Relaxed structures: amorphous Sc2Zr2O7 on 4H-SiC

The learned potential PET-MAD made the insulator by melting and quenching. DFT then relaxed each cell, the stacks only partly.

A periodic stack with two interfaces, and hydrogen caps where the channel is cut (C120H24O75Sc18Si120Zr18), relaxed in r2SCAN:
375
Lattice="9.2284 5.328 0 -9.2284 5.328 0 0 0 43.7621" pbc="T T T"
Si -1.577 2.629 0
Si 1.53 2.652 0.001
Si -6.169 5.302 0.017
Si -3.094 5.291 0.03
Si -0.008 5.315 0.017
Si 4.595 7.968 0.025
C -0.017 1.756 0.587
C -4.638 4.419 0.645
C -1.556 4.41 0.621
C 1.535 4.419 0.634
C 4.602 4.42 0.611
C -6.166 7.084 0.616
C -3.09 7.088 0.584
C -0.023 7.085 0.632
C 3.049 7.087 0.602
C 6.13 7.081 0.627
C -1.545 9.746 0.617
C 1.518 9.749 0.602
Si -0.004 1.772 2.501
Si -4.619 4.436 2.523
Si -1.542 4.433 2.512
Si 1.54 4.435 2.513
Si 4.613 4.434 2.504
Si -6.154 7.102 2.512
Si -3.076 7.104 2.496
Si -0.004 7.103 2.509
Si 3.069 7.099 2.505
Si 6.15 7.1 2.513
Si -1.537 9.762 2.499
Si 1.532 9.764 2.505
C -1.538 0.888 3.142
C 1.538 0.888 3.142
C -6.152 3.552 3.142
C -3.076 3.552 3.142
C 0 3.552 3.142
C 3.076 3.552 3.142
C 6.152 3.552 3.142
C -4.614 6.216 3.142
C -1.538 6.216 3.142
C 1.538 6.216 3.142
C 4.614 6.216 3.142
C 0 8.88 3.142
Si -1.538 0.888 5.036
Si 1.538 0.888 5.036
Si -6.152 3.552 5.036
Si -3.076 3.552 5.036
Si 0 3.552 5.036
Si 3.076 3.552 5.036
Si 6.152 3.552 5.036
Si -4.614 6.216 5.036
Si -1.538 6.216 5.036
Si 1.538 6.216 5.036
Si 4.614 6.216 5.036
Si 0 8.88 5.036
C -3.076 1.776 5.666
C 0 1.776 5.666
C 3.076 1.776 5.666
C -7.69 4.44 5.666
C -4.614 4.44 5.666
C -1.538 4.44 5.666
C 1.538 4.44 5.666
C 4.614 4.44 5.666
C 7.69 4.44 5.666
C -3.076 7.104 5.666
C 0 7.104 5.666
C 3.076 7.104 5.666
Si -3.076 1.776 7.554
Si 0 1.776 7.554
Si 3.076 1.776 7.554
Si -7.69 4.44 7.554
Si -4.614 4.44 7.554
Si -1.538 4.44 7.554
Si 1.538 4.44 7.554
Si 4.614 4.44 7.554
Si 7.69 4.44 7.554
Si -3.076 7.104 7.554
Si 0 7.104 7.554
Si 3.076 7.104 7.554
C 0 0 8.178
C -4.614 2.664 8.178
C -1.538 2.664 8.178
C 1.538 2.664 8.178
C 4.614 2.664 8.178
C -6.152 5.328 8.178
C -3.076 5.328 8.178
C 0 5.328 8.178
C 3.076 5.328 8.178
C 6.152 5.328 8.178
C -1.538 7.992 8.178
C 1.538 7.992 8.178
Si 0 0 10.071
Si -4.614 2.664 10.071
Si -1.538 2.664 10.071
Si 1.538 2.664 10.071
Si 4.614 2.664 10.071
Si -6.152 5.328 10.071
Si -3.076 5.328 10.071
Si 0 5.328 10.071
Si 3.076 5.328 10.071
Si 6.152 5.328 10.071
Si -1.538 7.992 10.071
Si 1.538 7.992 10.071
C -3.076 1.776 10.702
C 0 1.776 10.702
C 3.076 1.776 10.702
C -7.69 4.44 10.702
C -4.614 4.44 10.702
C -1.538 4.44 10.702
C 1.538 4.44 10.702
C 4.614 4.44 10.702
C 7.69 4.44 10.702
C -3.076 7.104 10.702
C 0 7.104 10.702
C 3.076 7.104 10.702
H -3.076 1.776 11.772
H 0 1.776 11.772
H 3.076 1.776 11.772
H -7.69 4.44 11.772
H -4.614 4.44 11.772
H -1.538 4.44 11.772
H 1.538 4.44 11.772
H 4.614 4.44 11.772
H 7.69 4.44 11.772
H -3.076 7.104 11.772
H 0 7.104 11.772
H 3.076 7.104 11.772
H -3.076 1.776 15.632
H 0 1.776 15.632
H 3.076 1.776 15.632
H -7.69 4.44 15.632
H -4.614 4.44 15.632
H -1.538 4.44 15.632
H 1.538 4.44 15.632
H 4.614 4.44 15.632
H 7.69 4.44 15.632
H -3.076 7.104 15.632
H 0 7.104 15.632
H 3.076 7.104 15.632
C -3.076 1.776 16.702
C 0 1.776 16.702
C 3.076 1.776 16.702
C -7.69 4.44 16.702
C -4.614 4.44 16.702
C -1.538 4.44 16.702
C 1.538 4.44 16.702
C 4.614 4.44 16.702
C 7.69 4.44 16.702
C -3.076 7.104 16.702
C 0 7.104 16.702
C 3.076 7.104 16.702
Si 0 0 17.333
Si -4.614 2.664 17.333
Si -1.538 2.664 17.333
Si 1.538 2.664 17.333
Si 4.614 2.664 17.333
Si -6.152 5.328 17.333
Si -3.076 5.328 17.333
Si 0 5.328 17.333
Si 3.076 5.328 17.333
Si 6.152 5.328 17.333
Si -1.538 7.992 17.333
Si 1.538 7.992 17.333
C 0 0 19.227
C -4.614 2.664 19.227
C -1.538 2.664 19.227
C 1.538 2.664 19.227
C 4.614 2.664 19.227
C -6.152 5.328 19.227
C -3.076 5.328 19.227
C 0 5.328 19.227
C 3.076 5.328 19.227
C 6.152 5.328 19.227
C -1.538 7.992 19.227
C 1.538 7.992 19.227
Si -3.076 1.776 19.85
Si 0 1.776 19.85
Si 3.076 1.776 19.85
Si -7.69 4.44 19.85
Si -4.614 4.44 19.85
Si -1.538 4.44 19.85
Si 1.538 4.44 19.85
Si 4.614 4.44 19.85
Si 7.69 4.44 19.85
Si -3.076 7.104 19.85
Si 0 7.104 19.85
Si 3.076 7.104 19.85
C -3.076 1.776 21.738
C 0 1.776 21.738
C 3.076 1.776 21.738
C -7.69 4.44 21.738
C -4.614 4.44 21.738
C -1.538 4.44 21.738
C 1.538 4.44 21.738
C 4.614 4.44 21.738
C 7.69 4.44 21.738
C -3.076 7.104 21.738
C 0 7.104 21.738
C 3.076 7.104 21.738
Si -1.538 0.888 22.369
Si 1.538 0.888 22.369
Si -6.152 3.552 22.369
Si -3.076 3.552 22.369
Si 0 3.552 22.369
Si 3.076 3.552 22.369
Si 6.152 3.552 22.369
Si -4.614 6.216 22.369
Si -1.538 6.216 22.369
Si 1.538 6.216 22.369
Si 4.614 6.216 22.369
Si 0 8.88 22.369
C -1.538 0.888 24.262
C 1.538 0.888 24.262
C -6.152 3.552 24.262
C -3.076 3.552 24.262
C 0 3.552 24.262
C 3.076 3.552 24.262
C 6.152 3.552 24.262
C -4.614 6.216 24.262
C -1.538 6.216 24.262
C 1.538 6.216 24.262
C 4.614 6.216 24.262
C 0 8.88 24.262
Si -3.069 1.781 24.898
Si 0.001 1.779 24.916
Si 3.074 1.774 24.89
Si -7.691 4.444 24.914
Si -4.615 4.448 24.884
Si -1.532 4.438 24.895
Si 1.543 4.433 24.881
Si 4.619 4.441 24.873
Si 7.695 4.444 24.905
Si -3.072 7.103 24.884
Si -0.001 7.107 24.901
Si 3.075 7.112 24.891
C 4.63 4.453 26.746
C -3.056 1.805 26.809
C 0.009 1.795 26.837
C 3.081 1.78 26.779
C 1.569 4.434 26.762
C -7.683 4.461 26.822
C -4.601 4.475 26.771
C -1.507 4.451 26.786
C 7.703 4.464 26.814
C -3.066 7.112 26.769
C 0.003 7.118 26.797
C 3.087 7.135 26.789
Si 3.096 5.344 27.331
Si -4.597 2.715 27.36
Si 1.566 2.667 27.434
Si 4.618 2.671 27.357
Si -6.138 5.346 27.431
Si -3.042 5.34 27.383
Si 0.054 5.335 27.389
Si 6.145 5.347 27.392
Si -1.546 8.004 27.407
Si 0.016 0.022 27.478
Si -1.517 2.702 27.473
Si 1.534 8.009 27.455
O 4.646 2.703 28.983
O -4.581 2.834 29.024
O 0.182 5.232 29.009
O -2.987 5.256 29.025
O 3.124 5.361 28.972
O 0.005 0.072 29.148
O 1.649 2.629 29.103
O -6.089 5.369 29.093
O 6.078 5.383 29.059
O 1.461 8.016 29.075
O -1.638 8.071 29.064
O -1.513 2.742 29.156
Sc -1.668 0.989 30.338
Zr 5.923 3.419 30.331
Sc -1.169 4.625 30.285
Zr -4.504 4.628 30.402
Zr 4.134 6.657 30.366
Sc 0.014 8.42 30.36
Zr 2.223 4.11 30.501
Sc -7.561 6.181 30.549
O 4.294 4.466 31.142
O -1.619 9.703 31.216
O 2.468 6.106 31.448
O 0.479 4.157 31.509
O -2.8 4.768 31.524
O 5.793 6.501 31.492
O -0.467 6.728 31.472
O 3.837 8.424 31.465
O 1.066 9.688 31.626
O -0.139 1.365 31.696
O -5.769 5.6 31.689
O -3.577 7.405 31.731
O 2.348 2.492 31.75
Sc -2.12 6.359 32.7
Zr -6.586 4.011 32.938
Zr 0.97 6.087 33.006
Zr 8.457 5.024 33.095
Zr 4.549 5.355 33.102
Sc -5.231 7.004 33.163
Zr 0.629 2.842 33.3
O -0.678 4.836 33.507
O 2.431 4.834 33.703
O 1.821 7.746 33.699
O -1.131 8.322 33.701
O 4.523 3.535 33.989
O 6.51 5.118 34.008
O -0.917 1.644 34.084
O 4.699 7.002 34.164
O 2.283 1.951 34.295
O -8.32 4.858 34.259
O -3.37 6.513 34.29
O -5.554 5.049 34.377
Zr -2.801 1.68 35.118
Sc -2.844 8.472 35.052
O -2.518 3.699 35.172
O 0.325 6.415 35.223
Sc 0.423 8.375 35.324
O 0.753 3.564 35.365
Zr 3.002 3.896 35.602
Zr -0.79 4.845 35.613
Zr -4.039 4.956 35.812
Sc -7.337 5.924 35.896
O -1.27 8.931 36.324
O 4.887 3.04 36.408
O 3.463 5.442 36.614
O -2.401 5.877 36.724
O 1.694 9.292 36.681
O -4.566 3.232 36.858
O 6.404 6.064 36.893
O 0.241 1.051 37.059
O 2.422 2.624 37.194
O -5.486 5.702 37.163
O -0.469 4.358 37.608
Sc 8.039 5.062 37.632
Zr -6.074 3.805 38.048
Zr 0.653 2.803 38.115
Sc -4.933 7.644 38.1
Sc 4.631 6.085 38.189
Zr -1.625 5.859 38.677
O 3.284 7.367 39.097
O 4.323 4.233 39.161
O -3.415 6.769 39.277
O -0.3 7.071 39.276
O -1.246 9.82 39.534
O 1.443 4.003 39.686
O 6.103 6.911 39.654
O 0.007 1.78 39.815
O 1.717 9.581 39.816
O -4.786 4.334 39.906
O -1.713 4.335 39.95
O -6.103 7.08 39.911
Sc -3.206 3.237 40.721
Zr 3.165 3.82 40.733
Sc -0.195 8.457 40.667
Sc 7.449 5.935 40.797
Sc -7.735 6.041 40.804
Zr -4.462 6.163 40.885
Sc 2.993 8.334 40.893
Sc -0.086 3.705 41.033
O -1.615 2.579 42.077
O 1.535 2.638 42.086
O 4.487 2.593 42.08
O -3.217 5.209 42.145
O 3.08 5.248 42.106
O -6.168 5.304 42.102
O 6.188 5.304 42.136
O -1.48 7.988 42.084
O 1.438 7.99 42.098
O 4.572 8.011 42.14
O -0.011 10.628 42.055
O 0.013 5.238 42.175
Si 3.064 5.308 43.749
Si 6.143 5.297 43.74
Si -1.543 7.974 43.697
Si -0.027 10.623 43.733
Si 4.596 2.652 43.755
Si 1.49 7.96 43.752

A periodic stack with two interfaces, and hydrogen caps where the channel is cut (C120H24O75Sc18Si120Zr18), relaxed in r2SCAN:
375
Lattice="9.2284 5.328 0 -9.2284 5.328 0 0 0 43.941" pbc="T T T"
Si -1.538 2.633 0.023
Si 0.007 5.316 0.005
Si 6.133 5.3 0.002
Si -0.015 10.642 0
Si 4.599 2.655 0.078
C -0.002 1.759 0.619
C -4.624 4.417 0.577
C -1.536 4.423 0.611
C 1.522 4.416 0.619
C -6.166 7.083 0.63
C -3.087 7.071 0.633
C -0.01 7.093 0.605
C 3.048 7.084 0.588
C 6.141 7.086 0.608
C -1.552 9.744 0.607
C 1.528 9.757 0.608
C 4.597 4.437 0.65
Si 0.003 1.773 2.507
Si -4.616 4.435 2.493
Si -1.536 4.437 2.511
Si 1.536 4.434 2.507
Si 4.611 4.443 2.523
Si -6.158 7.098 2.512
Si -3.077 7.095 2.517
Si 0 7.102 2.505
Si 3.07 7.1 2.494
Si 6.15 7.099 2.505
Si -1.541 9.763 2.505
Si 1.537 9.765 2.505
C -1.538 0.888 3.142
C 1.538 0.888 3.142
C -6.152 3.552 3.142
C -3.076 3.552 3.142
C 0 3.552 3.142
C 3.076 3.552 3.142
C 6.152 3.552 3.142
C -4.614 6.216 3.142
C -1.538 6.216 3.142
C 1.538 6.216 3.142
C 4.614 6.216 3.142
C 0 8.88 3.142
Si -1.538 0.888 5.036
Si 1.538 0.888 5.036
Si -6.152 3.552 5.036
Si -3.076 3.552 5.036
Si 0 3.552 5.036
Si 3.076 3.552 5.036
Si 6.152 3.552 5.036
Si -4.614 6.216 5.036
Si -1.538 6.216 5.036
Si 1.538 6.216 5.036
Si 4.614 6.216 5.036
Si 0 8.88 5.036
C -3.076 1.776 5.666
C 0 1.776 5.666
C 3.076 1.776 5.666
C -7.69 4.44 5.666
C -4.614 4.44 5.666
C -1.538 4.44 5.666
C 1.538 4.44 5.666
C 4.614 4.44 5.666
C 7.69 4.44 5.666
C -3.076 7.104 5.666
C 0 7.104 5.666
C 3.076 7.104 5.666
Si -3.076 1.776 7.554
Si 0 1.776 7.554
Si 3.076 1.776 7.554
Si -7.69 4.44 7.554
Si -4.614 4.44 7.554
Si -1.538 4.44 7.554
Si 1.538 4.44 7.554
Si 4.614 4.44 7.554
Si 7.69 4.44 7.554
Si -3.076 7.104 7.554
Si 0 7.104 7.554
Si 3.076 7.104 7.554
C 0 0 8.178
C -4.614 2.664 8.178
C -1.538 2.664 8.178
C 1.538 2.664 8.178
C 4.614 2.664 8.178
C -6.152 5.328 8.178
C -3.076 5.328 8.178
C 0 5.328 8.178
C 3.076 5.328 8.178
C 6.152 5.328 8.178
C -1.538 7.992 8.178
C 1.538 7.992 8.178
Si 0 0 10.071
Si -4.614 2.664 10.071
Si -1.538 2.664 10.071
Si 1.538 2.664 10.071
Si 4.614 2.664 10.071
Si -6.152 5.328 10.071
Si -3.076 5.328 10.071
Si 0 5.328 10.071
Si 3.076 5.328 10.071
Si 6.152 5.328 10.071
Si -1.538 7.992 10.071
Si 1.538 7.992 10.071
C -3.076 1.776 10.702
C 0 1.776 10.702
C 3.076 1.776 10.702
C -7.69 4.44 10.702
C -4.614 4.44 10.702
C -1.538 4.44 10.702
C 1.538 4.44 10.702
C 4.614 4.44 10.702
C 7.69 4.44 10.702
C -3.076 7.104 10.702
C 0 7.104 10.702
C 3.076 7.104 10.702
H -3.076 1.776 11.772
H 0 1.776 11.772
H 3.076 1.776 11.772
H -7.69 4.44 11.772
H -4.614 4.44 11.772
H -1.538 4.44 11.772
H 1.538 4.44 11.772
H 4.614 4.44 11.772
H 7.69 4.44 11.772
H -3.076 7.104 11.772
H 0 7.104 11.772
H 3.076 7.104 11.772
H -3.076 1.776 15.632
H 0 1.776 15.632
H 3.076 1.776 15.632
H -7.69 4.44 15.632
H -4.614 4.44 15.632
H -1.538 4.44 15.632
H 1.538 4.44 15.632
H 4.614 4.44 15.632
H 7.69 4.44 15.632
H -3.076 7.104 15.632
H 0 7.104 15.632
H 3.076 7.104 15.632
C -3.076 1.776 16.702
C 0 1.776 16.702
C 3.076 1.776 16.702
C -7.69 4.44 16.702
C -4.614 4.44 16.702
C -1.538 4.44 16.702
C 1.538 4.44 16.702
C 4.614 4.44 16.702
C 7.69 4.44 16.702
C -3.076 7.104 16.702
C 0 7.104 16.702
C 3.076 7.104 16.702
Si 0 0 17.333
Si -4.614 2.664 17.333
Si -1.538 2.664 17.333
Si 1.538 2.664 17.333
Si 4.614 2.664 17.333
Si -6.152 5.328 17.333
Si -3.076 5.328 17.333
Si 0 5.328 17.333
Si 3.076 5.328 17.333
Si 6.152 5.328 17.333
Si -1.538 7.992 17.333
Si 1.538 7.992 17.333
C 0 0 19.227
C -4.614 2.664 19.227
C -1.538 2.664 19.227
C 1.538 2.664 19.227
C 4.614 2.664 19.227
C -6.152 5.328 19.227
C -3.076 5.328 19.227
C 0 5.328 19.227
C 3.076 5.328 19.227
C 6.152 5.328 19.227
C -1.538 7.992 19.227
C 1.538 7.992 19.227
Si -3.076 1.776 19.85
Si 0 1.776 19.85
Si 3.076 1.776 19.85
Si -7.69 4.44 19.85
Si -4.614 4.44 19.85
Si -1.538 4.44 19.85
Si 1.538 4.44 19.85
Si 4.614 4.44 19.85
Si 7.69 4.44 19.85
Si -3.076 7.104 19.85
Si 0 7.104 19.85
Si 3.076 7.104 19.85
C -3.076 1.776 21.738
C 0 1.776 21.738
C 3.076 1.776 21.738
C -7.69 4.44 21.738
C -4.614 4.44 21.738
C -1.538 4.44 21.738
C 1.538 4.44 21.738
C 4.614 4.44 21.738
C 7.69 4.44 21.738
C -3.076 7.104 21.738
C 0 7.104 21.738
C 3.076 7.104 21.738
Si -1.538 0.888 22.368
Si 1.538 0.888 22.368
Si -6.152 3.552 22.368
Si -3.076 3.552 22.368
Si 0 3.552 22.368
Si 3.076 3.552 22.368
Si 6.152 3.552 22.368
Si -4.614 6.216 22.368
Si -1.538 6.216 22.368
Si 1.538 6.216 22.368
Si 4.614 6.216 22.368
Si 0 8.88 22.368
C -1.538 0.888 24.262
C 1.538 0.888 24.262
C -6.152 3.552 24.262
C -3.076 3.552 24.262
C 0 3.552 24.262
C 3.076 3.552 24.262
C 6.152 3.552 24.262
C -4.614 6.216 24.262
C -1.538 6.216 24.262
C 1.538 6.216 24.262
C 4.614 6.216 24.262
C 0 8.88 24.262
Si 0.001 1.779 24.888
Si -7.689 4.443 24.904
Si -4.618 4.439 24.887
Si -1.539 4.44 24.88
Si 1.544 4.44 24.886
Si 4.619 4.445 24.903
Si -6.146 7.104 24.911
Si -3.075 7.107 24.882
Si 0.008 7.109 24.891
Si 3.08 7.105 24.907
Si 6.149 7.103 24.905
Si -1.534 9.769 24.904
C -3.07 1.789 26.825
C 0.01 1.796 26.772
C -4.617 4.445 26.776
C 1.56 4.448 26.763
C -7.684 4.458 26.803
C -1.537 4.454 26.767
C 4.637 4.469 26.788
C 7.712 4.452 26.811
C -6.125 7.114 26.837
C -3.062 7.118 26.761
C 0.026 7.122 26.79
C 3.092 7.118 26.809
Si 0.019 0.031 27.44
Si -4.611 2.683 27.431
Si -1.522 2.684 27.38
Si 1.549 2.685 27.394
Si 4.658 2.713 27.423
Si -6.145 5.323 27.436
Si -3.089 5.341 27.358
Si 0.028 5.329 27.35
Si 3.092 5.337 27.444
Si -1.52 7.997 27.376
Si 1.563 8.013 27.435
Si 6.173 5.336 27.457
O 1.498 2.701 29.041
O -0.039 5.34 28.984
O -3.133 5.356 29.023
O -1.563 7.906 29.05
O 0.045 0.183 29.068
O -1.522 2.699 29.053
O -4.606 2.789 29.115
O 4.789 2.765 29.062
O -6.076 5.229 29.108
O 3.064 5.288 29.051
O 6.267 5.302 29.097
O 1.672 8.1 29.077
Zr -1.45 6.104 30.111
Zr 0.128 1.746 30.346
Sc -4.765 6.479 30.305
Zr 2.928 8.825 30.412
Zr -2.971 2.914 30.533
Zr 6.509 3.845 30.496
Sc 2.45 4.061 30.454
O 3.256 2.395 31.264
O -3.067 7.18 31.281
O 0.659 3.584 31.41
O -2.41 4.608 31.396
O -1.68 1.787 31.518
O -5.49 5.083 31.709
O 4.563 7.83 31.727
O -1.178 9.236 31.75
O -0.461 6.468 31.779
O 5.312 4.595 31.944
O 0.8 0.889 31.998
O 1.869 8.496 32.125
O 2.623 5.303 32.164
Sc -6.626 6.699 32.82
Sc 4.297 6.108 32.912
Zr 0.029 8.184 32.947
Zr 1.05 4.568 33.233
Zr -2.036 5.698 33.18
Sc -0.645 1.846 33.35
Sc -5.302 3.811 33.391
Sc 5.604 3.442 33.601
O -0.996 3.988 33.744
O -2.068 7.592 33.91
O 1.302 2.631 33.964
O 0.016 6.218 34.014
O 3.935 2.528 34.063
O -3.574 4.807 34.355
O -6.343 5.272 34.439
O 3.823 7.414 34.386
O 8.756 5.472 34.527
O -2.288 1.963 34.62
O 5.388 5.102 34.742
O 0.748 8.464 34.935
O 2.158 4.973 35.007
Zr 2.799 3.017 35.695
Sc -1.985 3.681 35.653
Zr -7.986 4.951 35.707
Zr 7.239 5.728 35.908
Zr 0.447 6.524 35.981
Sc -4.797 5.32 36.149
Sc 3.753 6.143 36.093
O 1.455 1.727 36.515
O -0.618 4.899 36.606
O -4.883 7.168 36.735
O 3.637 4.335 37.011
O -6.466 4.377 36.976
O 2.079 6.857 37.016
O -1.62 2.106 37.112
O -3.188 4.562 37.1
O -0.228 10.435 37.144
O -0.79 7.438 37.248
O 6.491 4.412 37.357
O 4.557 7.435 37.609
Sc 4.909 3.281 38.123
Sc -1.776 5.853 38.205
Zr 0.471 1.888 38.404
Zr 2.804 8.151 38.445
Sc -2.945 2.805 38.534
Zr -0.997 9.085 38.518
O -2.535 7.623 39.068
O 1.934 2.828 39.208
O 0.775 8.319 39.537
O 0.349 0.379 39.696
O -0.958 2.763 39.675
O -2.949 4.568 39.707
O -0.445 5.607 39.731
O -6.045 4.226 39.845
O 2.815 6.648 39.918
O 6.041 6.84 40.004
O 4.579 4.252 40.056
O -4.762 7.02 40.138
O 7.4 4.438 40.194
Sc 0.985 6.63 40.804
Sc 3.004 3.011 40.912
Sc -4.632 5.207 40.852
Sc -1.362 0.944 40.954
Zr -1.39 4.317 41.037
Zr 4.469 6.172 41.027
Zr -3.112 8.373 40.975
Sc 1.444 9.815 41.027
O 1.416 8.054 42.245
O -1.501 2.628 42.304
O 1.602 2.648 42.272
O -3 5.206 42.257
O 3.037 5.22 42.274
O -6.207 5.284 42.261
O -0.003 5.338 42.278
O 6.089 5.279 42.28
O 9.212 5.326 42.297
O 4.558 7.836 42.26
O -1.671 7.885 42.296
O 4.607 2.711 42.392
Si 1.535 2.643 43.89
Si -6.169 5.319 43.917
Si -3.074 5.298 43.928
Si 3.047 5.287 43.93
Si -1.561 7.958 43.928
Si 1.513 7.99 43.909
Si 4.592 7.956 43.892
